Relaxed structures from a DFT study of AlH2 adsorbed on Ru(0001)

They can include metastable forms and reference structures, such as a clean host or a free molecule. Learned potentials proposed many of the starting structures, and made any amorphous part.

A slab (AlH2Ru64), relaxed in rev-vdW-DF2 with the first 32 atoms held:
67
Lattice="10.8425 0 0 -5.4212 9.3898 0 0 0 22.5" pbc="T T F"
Ru 0 1.565 6
Ru 2.711 1.565 6
Ru 5.421 1.565 6
Ru 8.132 1.565 6
Ru -1.355 3.912 6
Ru 1.355 3.912 6
Ru 4.066 3.912 6
Ru 6.777 3.912 6
Ru -2.711 6.26 6
Ru 0 6.26 6
Ru 2.711 6.26 6
Ru 5.421 6.26 6
Ru -4.066 8.607 6
Ru -1.355 8.607 6
Ru 1.355 8.607 6
Ru 4.066 8.607 6
Ru 1.355 0.783 8.138
Ru 4.066 0.783 8.138
Ru 6.777 0.783 8.138
Ru 9.487 0.783 8.138
Ru 0 3.13 8.138
Ru 2.711 3.13 8.138
Ru 5.421 3.13 8.138
Ru 8.132 3.13 8.138
Ru -1.355 5.477 8.138
Ru 1.355 5.477 8.138
Ru 4.066 5.477 8.138
Ru 6.777 5.477 8.138
Ru -2.711 7.825 8.138
Ru 0 7.825 8.138
Ru 2.711 7.825 8.138
Ru 5.421 7.825 8.138
Ru 2.717 1.55 10.264
Ru 0.01 1.565 10.255
Ru 5.426 1.568 10.256
Ru 8.14 1.561 10.271
Ru -1.353 3.91 10.278
Ru 1.352 3.915 10.258
Ru 4.082 3.912 10.259
Ru 6.786 3.909 10.277
Ru -2.703 6.249 10.274
Ru 0.011 6.253 10.278
Ru 2.717 6.253 10.265
Ru 5.426 6.254 10.276
Ru -4.055 8.601 10.258
Ru -1.354 8.601 10.257
Ru 1.362 8.606 10.268
Ru 4.073 8.606 10.268
Ru 4.117 0.752 12.348
Ru 6.768 0.782 12.332
Ru 9.504 0.785 12.333
Ru -0.013 3.121 12.332
Ru 5.443 3.124 12.333
Ru 8.134 3.121 12.333
Ru -1.347 5.477 12.333
Ru 1.345 5.494 12.33
Ru 4.085 5.496 12.33
Ru 6.776 5.476 12.334
Ru -2.707 7.823 12.334
Ru -0.001 7.835 12.329
Ru 2.712 7.823 12.328
Ru 5.427 7.834 12.329
Ru 1.314 0.753 12.353
Ru 2.713 3.187 12.385
H 2.704 3.521 14.035
Al 2.732 1.62 14.34
H 2.737 1.524 15.923

A slab (AlH2Ru64), relaxed in rev-vdW-DF2 with the first 32 atoms held:
67
Lattice="10.8425 0 0 -5.4212 9.3898 0 0 0 22.5" pbc="T T F"
Ru 0 1.565 6
Ru 2.711 1.565 6
Ru 5.421 1.565 6
Ru 8.132 1.565 6
Ru -1.355 3.912 6
Ru 1.355 3.912 6
Ru 4.066 3.912 6
Ru 6.777 3.912 6
Ru -2.711 6.26 6
Ru 0 6.26 6
Ru 2.711 6.26 6
Ru 5.421 6.26 6
Ru -4.066 8.607 6
Ru -1.355 8.607 6
Ru 1.355 8.607 6
Ru 4.066 8.607 6
Ru 1.355 0.783 8.138
Ru 4.066 0.783 8.138
Ru 6.777 0.783 8.138
Ru 9.487 0.783 8.138
Ru 0 3.13 8.138
Ru 2.711 3.13 8.138
Ru 5.421 3.13 8.138
Ru 8.132 3.13 8.138
Ru -1.355 5.477 8.138
Ru 1.355 5.477 8.138
Ru 4.066 5.477 8.138
Ru 6.777 5.477 8.138
Ru -2.711 7.825 8.138
Ru 0 7.825 8.138
Ru 2.711 7.825 8.138
Ru 5.421 7.825 8.138
Ru -4.067 8.603 10.249
Ru 0.007 1.563 10.28
Ru 2.717 1.561 10.269
Ru 5.428 1.56 10.269
Ru 8.138 1.561 10.278
Ru -1.348 3.897 10.253
Ru 1.36 3.907 10.268
Ru 4.072 3.906 10.269
Ru 6.785 3.909 10.267
Ru -2.715 6.261 10.259
Ru 0.013 6.261 10.259
Ru 2.716 6.254 10.278
Ru 5.43 6.254 10.278
Ru -1.348 8.599 10.259
Ru 1.367 8.604 10.25
Ru 4.074 8.603 10.274
Ru 1.368 0.778 12.329
Ru 4.067 0.769 12.335
Ru 6.772 0.777 12.329
Ru 9.491 0.781 12.333
Ru 0.015 3.107 12.331
Ru 2.708 3.129 12.332
Ru 5.428 3.13 12.331
Ru 8.122 3.104 12.331
Ru 1.381 5.477 12.336
Ru 4.066 5.47 12.332
Ru 6.759 5.476 12.338
Ru -2.722 7.846 12.345
Ru 0.022 7.845 12.347
Ru 2.709 7.818 12.332
Ru 5.427 7.818 12.332
Ru -1.353 5.431 12.384
H -1.34 5.086 14.036
Al -1.353 6.972 14.365
H -1.35 7.056 15.948
